Relaxed point defects in YZr2N3 (I4/mmm)

Each is one defect in a periodic cell, named by the atoms that it adds and removes. Nearby atoms may have rearranged, and its site needn't be the most stable one. Unless it was free, the lattice is the bulk crystal's, which may come from another functional.

One interstitial H atom (HN27Y9Zr18), relaxed in r2SCAN with the lattice free:
55
Lattice="-4.9695 -4.9818 7.0164 -4.9695 4.9818 7.0164 -4.9695 4.9818 -7.0164" pbc="T T T"
N -6.624 3.143 -2.506
Zr -8.24 4.975 -2.383
Zr -5.009 4.975 -2.383
H -6.624 4.975 -1.35
N -8.271 1.654 -0.01
N -4.977 1.654 -0.01
N -1.655 1.659 0.01
Y -6.624 3.326 -0.038
Y -3.311 3.313 -0.029
Y -6.624 6.625 -0.038
N -8.344 4.975 0.1
Zr -1.655 1.644 2.327
Zr -8.287 1.664 2.343
Zr -4.961 1.664 2.343
Zr -11.594 4.975 2.341
Zr -8.265 4.975 2.335
Zr -4.983 4.975 2.335
Zr -8.287 8.286 2.343
N -9.917 -0.007 2.385
N -6.624 -0.007 2.382
N -3.331 -0.007 2.385
N -9.941 3.326 2.379
N -6.624 3.302 2.363
N -9.941 6.625 2.379
N -11.594 1.826 4.511
N -8.284 -1.642 4.586
N -4.965 -1.642 4.586
Zr -6.624 -0.007 4.641
N -8.284 1.629 4.586
N -4.965 1.629 4.586
Zr -9.923 3.321 4.636
Zr -3.326 3.321 4.636
Zr -6.624 3.355 4.64
N -11.594 4.975 4.59
N -8.308 4.975 4.593
Zr -9.923 6.63 4.636
Zr -6.624 6.595 4.64
Y -4.968 -1.669 6.988
N -6.624 -0.007 6.995
Y -8.28 1.656 6.988
Y -4.968 1.656 6.988
N -13.241 3.315 7.006
N -9.947 3.315 7.006
N -6.624 3.309 7.027
Y -11.594 4.975 6.993
Y -8.276 4.975 6.99
Y -4.973 4.975 6.99
N -9.874 -0.007 7.116
Zr -6.624 3.324 9.344
N -8.277 -1.656 9.395
N -8.277 1.643 9.395
N -11.594 1.667 9.38
Zr -9.931 3.304 9.359
N -9.91 -0.007 11.61
Zr -8.295 1.648 11.653

One interstitial F atom (FN36Y12Zr24), relaxed in r2SCAN with the lattice free:
73
Lattice="-6.6551 6.6429 0 -1.6679 -8.3077 7.0384 1.6679 8.3077 7.0384" pbc="T T T"
Zr -1.68 1.651 2.339
N -3.349 0.003 2.38
N -0.007 0.01 2.398
N -6.667 3.307 2.398
N -3.325 3.314 2.38
N 0 3.316 2.407
Zr -4.964 4.985 2.351
Zr -1.658 4.99 2.358
N -3.312 6.658 2.386
N -1.982 -1.665 4.47
N -4.691 4.981 4.47
Zr -3.396 0.001 4.638
Zr -0.005 0.158 4.577
N -5.018 1.663 4.605
N -1.656 1.654 4.605
Zr -6.669 3.159 4.577
Zr -3.277 3.316 4.638
N -1.65 4.996 4.612
N -5 8.294 4.619
Zr 0.014 3.338 4.675
Zr -3.298 6.648 4.652
F -6.664 4.98 5.644
Y -1.675 -4.992 7.038
N -3.333 -3.317 7.026
Y -5.005 -1.665 7.016
Y -1.692 -1.662 7.034
N -6.667 -0.011 7.032
N -3.333 -0.017 7.041
Y -4.998 1.654 7.034
Y -1.676 1.662 7.034
N -3.341 3.334 7.041
N -0.007 3.328 7.032
Y -4.982 4.979 7.034
Y -1.669 4.982 7.016
N -3.34 6.633 7.026
N -0.012 6.647 7.041
Y -4.999 8.309 7.038
Y -1.673 8.306 7.017
Y 1.658 8.305 7.039
N -3.332 9.969 7.04
N -0.006 9.963 7.04
Y -4.996 11.627 7.039
N -3.326 13.285 7.041
N -0.008 0.109 7.245
N -6.666 3.208 7.245
N -1.666 -1.663 9.425
Zr -6.637 -0.007 9.393
Zr -3.322 0.001 9.404
Zr -0.014 0.004 9.386
N -4.998 1.66 9.443
N -1.676 1.657 9.443
Zr -6.66 3.313 9.386
Zr -3.352 3.316 9.404
Zr -0.037 3.324 9.393
N -5.008 4.979 9.425
N -1.694 4.966 9.424
Zr -3.348 6.634 9.396
Zr -0.042 6.639 9.389
N -5.006 8.308 9.446
Zr -3.325 9.974 9.377
N -3.326 -0.006 11.65
N -3.348 3.323 11.65
Zr -1.66 -1.662 11.712
N -0.011 -0.007 11.665
Zr -5.007 1.652 11.708
Zr -1.666 1.664 11.708
N -6.663 3.324 11.665
N -0.006 3.331 11.657
Zr -5.014 4.979 11.712
Zr -1.708 4.976 11.691
N -3.356 6.629 11.651
Zr -5.02 8.286 11.714
Y -3.333 3.318 14.055

One interstitial C atom (CN36Y12Zr24), relaxed in r2SCAN with the lattice free:
73
Lattice="-6.6163 6.6163 0 -1.6615 -8.2778 7.105 1.6615 8.2778 7.1051" pbc="T T T"
N -1.645 1.657 0.01
N -4.943 4.955 0.01
Zr -1.659 1.671 2.32
Zr -4.93 4.942 2.32
N -6.602 6.614 2.293
N -3.299 -0.014 2.401
Zr -4.962 1.639 2.387
N -6.615 3.302 2.401
N -3.294 3.306 2.403
N 0.026 3.311 2.401
N -3.29 6.627 2.401
Zr -6.602 6.614 4.505
N -1.679 -1.695 4.572
N -1.679 1.691 4.569
N -4.91 4.922 4.569
N -4.909 8.308 4.572
Zr -6.586 0.015 4.748
Zr -3.311 0.013 4.663
N -4.943 1.657 4.659
Zr -6.588 3.289 4.663
Zr -3.294 3.306 4.685
Zr -0.001 3.323 4.663
N -1.645 4.955 4.659
Zr -3.277 6.6 4.663
Zr -0.003 6.598 4.748
C -6.602 6.614 6.46
Y -1.641 -4.948 7.091
N -3.279 -3.294 7.074
Y -4.932 -1.656 7.091
Y -1.629 -1.644 7.076
N -6.596 0.005 7.104
N -3.272 0 7.116
Y -1.635 1.647 7.082
Y -4.938 1.662 7.085
N -6.6 3.328 7.116
N -3.294 3.306 7.065
N 0.012 3.284 7.116
Y -4.953 4.965 7.082
Y -1.65 4.95 7.085
N -3.316 6.612 7.116
N 0.008 6.608 7.104
Y -4.96 8.257 7.076
Y -1.656 8.269 7.091
N -3.31 9.907 7.074
Y -4.948 11.561 7.091
N -6.602 6.614 7.753
Zr -6.586 0.015 9.44
Zr -0.003 6.598 9.44
Zr -3.288 -3.304 9.492
Zr -3.291 0.009 9.507
N -4.945 1.655 9.526
Zr -6.592 3.31 9.507
Zr -3.294 3.306 9.519
Zr 0.003 3.303 9.507
N -1.643 4.957 9.526
Zr -3.298 6.604 9.507
N -1.663 -1.679 9.585
N -1.663 1.676 9.577
N -4.925 4.937 9.577
N -4.925 8.292 9.585
Zr -6.602 6.614 9.715
N -3.306 -0.01 11.775
Zr -4.955 1.645 11.808
N -6.611 3.295 11.775
N -3.294 3.306 11.774
N 0.022 3.318 11.775
Zr -1.633 4.967 11.808
N -3.283 6.623 11.775
Zr -1.66 1.672 11.851
Zr -4.928 4.94 11.851
N -6.602 6.614 11.877
Y -3.294 3.306 14.182
Y -6.602 6.614 14.184

One interstitial Zn atom (N36Y12ZnZr24), relaxed in r2SCAN with the lattice free:
73
Lattice="-6.6795 6.6795 0 -1.6839 -8.3634 7.0105 1.6839 8.3634 7.0105" pbc="T T T"
Y -0.022 0 0.036
Zr -1.649 2.086 2.204
Zr -4.949 5.017 2.344
N -3.422 -0.027 2.449
N -6.646 3.284 2.353
N -3.389 3.387 2.353
N -6.613 6.697 2.449
N -3.339 6.713 2.392
Zn -1.678 -0.005 3.488
N -1.7 -1.749 4.528
N -1.655 1.74 4.528
N -5.069 1.707 4.624
Zr -6.699 3.267 4.633
Zr -3.336 3.404 4.633
Zr 0.025 3.382 4.639
N -4.966 4.963 4.624
N -1.64 5.013 4.585
N -4.929 8.414 4.623
Zr -3.272 6.695 4.658
Zr -3.768 -0.033 4.773
Zr -6.267 6.704 4.773
N -3.358 -3.308 6.942
Y -1.682 -1.66 6.94
Y -1.673 1.651 6.94
N 0.003 3.298 6.942
N -3.363 -6.661 7.021
Y -1.675 -4.976 6.957
Y -5.07 -1.691 7.03
N -6.738 -0.008 7.045
N -3.385 -0.004 6.966
Y -5.058 1.679 7.03
N -3.345 3.3 6.978
N -6.69 3.37 6.978
Y -4.977 4.991 7.03
Y -1.68 4.966 6.957
N -6.65 6.674 6.966
N -3.297 6.678 7.045
N 0.007 6.651 7.021
Y -4.965 8.361 7.03
Y -1.649 8.354 7.047
N -3.298 10.026 7.01
Y -4.989 11.658 6.958
N -3.369 13.371 7.01
Zr -0.023 6.269 9.215
Zr -3.341 -3.283 9.329
Zr -6.655 0.014 9.348
Zr -0.014 3.274 9.329
Zr -3.38 6.657 9.348
N -1.623 -4.94 9.364
N -1.65 -1.635 9.366
Zr -3.349 -0.027 9.351
Zr -0.006 0.018 9.351
N -1.705 1.625 9.366
N -5.002 1.681 9.403
Zr -6.716 3.346 9.355
Zr -3.319 3.324 9.355
N -1.733 4.931 9.364
N -5.033 4.989 9.403
N -5.012 8.321 9.402
Zr -3.402 10.017 9.355
Zr -1.7 -1.676 11.647
N -3.308 0.023 11.632
N -0.048 -0.032 11.632
Zr -5.007 1.636 11.643
Zr -1.655 1.667 11.647
N -3.364 3.32 11.595
N -0.031 3.341 11.596
N -6.671 3.351 11.595
Zr -5.028 5.034 11.643
Zr -1.696 4.972 11.649
N -3.422 6.62 11.634
Zr -5.079 8.338 11.669
Y -3.362 3.375 13.968

One interstitial Fe atom (FeN36Y12Zr24), relaxed in r2SCAN with the lattice free:
73
Lattice="6.6513 -6.6952 -0.0221 8.3224 1.6593 -6.9993 8.322 1.7041 7.0098" pbc="T T T"
Y 11.688 -1.701 -6.966
N 13.336 -3.386 -6.936
N 10.024 -0.028 -6.946
Y 8.352 1.636 -6.921
N 11.696 -5.055 -4.576
Zr 10.027 -3.391 -4.61
Zr 13.361 -3.351 -4.615
Zr 16.674 -3.33 -4.612
N 8.341 -1.805 -4.585
N 11.694 -1.701 -4.574
N 15.023 -1.667 -4.562
Zr 10.085 -0.027 -4.634
Zr 13.381 -0.005 -4.613
N 11.675 1.667 -4.553
N 8.361 1.653 -4.507
Fe 8.289 0.348 -2.831
N 10.045 -3.409 -2.353
N 6.519 -0.217 -2.404
N 10.133 -0.119 -2.415
N 13.313 0.027 -2.353
Zr 8.339 -5.102 -2.301
Zr 11.614 -5.043 -2.324
N 13.225 -3.269 -2.34
N 16.8 -3.251 -2.343
Zr 8.34 -1.957 -2.274
Zr 4.979 -1.699 -2.315
Zr 11.685 -1.666 -2.32
Zr 15.012 -1.524 -2.301
Zr 11.742 1.675 -2.304
Zr 15.011 1.676 -2.295
Zr 15.016 -4.439 -2.067
N 11.696 -5.038 0.02
Y 19.996 -3.34 0.038
N 5.035 -1.677 0.03
N 11.633 -1.639 0.046
N 18.355 -1.645 0.047
Y 6.723 0 -0.038
Y 9.958 0.014 -0.038
Y 13.316 0.013 0.039
N 11.654 1.681 0.045
N 8.347 -5.05 0.058
N 14.994 -4.897 0.127
Y 6.672 -3.381 0.062
Y 10.013 -3.376 0.054
Y 13.284 -3.285 0.109
Y 16.714 -3.28 0.103
N 8.342 -1.722 0.053
N 15.001 -1.636 0.08
Y 3.371 -0.013 0.054
Y 16.677 0.016 0.065
N 14.999 1.677 0.058
Zr 11.682 -5.026 2.377
N 10.011 -3.331 2.441
Zr 8.353 -1.659 2.372
Zr 11.638 -1.651 2.393
Zr 14.986 -1.672 2.388
N 6.701 0.017 2.417
N 9.984 0.008 2.414
N 13.304 -0.019 2.434
Zr 14.904 1.648 2.365
Zr 8.347 1.681 2.399
Zr 11.634 1.65 2.398
N 13.326 -3.343 2.456
N 16.652 -3.34 2.46
N 11.677 -5.008 4.632
N 11.67 -1.654 4.64
N 8.374 -1.63 4.642
Zr 13.346 -3.362 4.685
Zr 10.034 -3.324 4.686
N 14.958 -1.718 4.656
Zr 9.987 0.025 4.708
N 8.337 1.679 4.674
N 11.685 1.668 4.661

One interstitial B atom (BN36Y12Zr24), relaxed in r2SCAN with the lattice free:
73
Lattice="-6.6115 6.6115 0 -1.7513 -8.3628 7.0132 1.7452 8.3567 7.0045" pbc="T T T"
N -1.637 1.642 0.028
Y -3.313 3.275 0.033
N -4.947 4.952 0.028
Y -6.592 6.607 0.022
N -6.493 6.707 2.35
Zr -1.681 -1.704 2.404
N -3.319 -0.042 2.424
Zr -4.976 1.613 2.392
Zr -1.581 1.693 2.367
N -6.631 3.269 2.424
N -3.286 3.302 2.41
N 0.066 3.355 2.382
Zr -4.895 5.007 2.367
N -3.234 6.654 2.382
N -4.952 1.637 4.602
N -1.599 1.791 4.587
Zr -3.259 3.329 4.649
N -4.797 4.989 4.587
N -1.587 5.001 4.606
Zr -6.391 6.808 4.602
N -4.807 8.393 4.609
N -2.171 -2.194 4.657
B -1.226 -1.249 4.656
Zr -3.296 -0.063 4.652
Zr -6.651 3.292 4.652
Zr 0.102 3.397 4.654
Zr -3.191 6.69 4.654
Y -1.717 -5.033 6.992
Y -5.009 -1.74 6.992
Y -1.671 -1.695 7.022
N -6.653 -0.064 6.994
N -3.326 -0.047 7
Y -4.97 1.618 6.978
Y -1.616 1.637 6.978
N -6.636 3.262 7
N -3.287 3.301 6.994
N 0.052 3.341 7.022
Y -4.951 4.972 6.978
Y -1.602 4.986 7.015
N -3.248 6.64 7.022
N 0.084 6.672 7.037
Y -4.884 8.316 7.034
Y -1.564 8.317 7.041
N -3.227 9.973 7.046
Y -4.882 11.636 7.041
N -3.393 -3.416 7.087
N -6.533 6.667 7.134
Zr -6.612 -0.024 9.335
Zr -3.33 3.259 9.324
Zr -6.582 6.618 9.338
Zr -3.355 -3.378 9.35
N -1.658 -1.681 9.403
Zr -3.314 -0.038 9.352
N -4.975 1.614 9.385
N -1.649 1.618 9.386
Zr -6.626 3.274 9.352
Zr -0.01 3.294 9.378
N -4.97 4.94 9.386
N -1.669 4.92 9.375
Zr -3.294 6.579 9.378
N -4.912 8.288 9.42
N -3.32 -0.053 11.634
N -3.383 3.205 11.618
N -6.642 3.269 11.634
N 0.035 3.26 11.609
Zr -1.829 4.759 11.635
N -6.601 6.599 11.622
N -3.328 6.624 11.609
Zr -1.649 -1.672 11.668
Zr -4.961 1.628 11.666
Zr -1.68 1.581 11.666
Zr -5.007 4.908 11.666
Zr -4.961 8.239 11.66
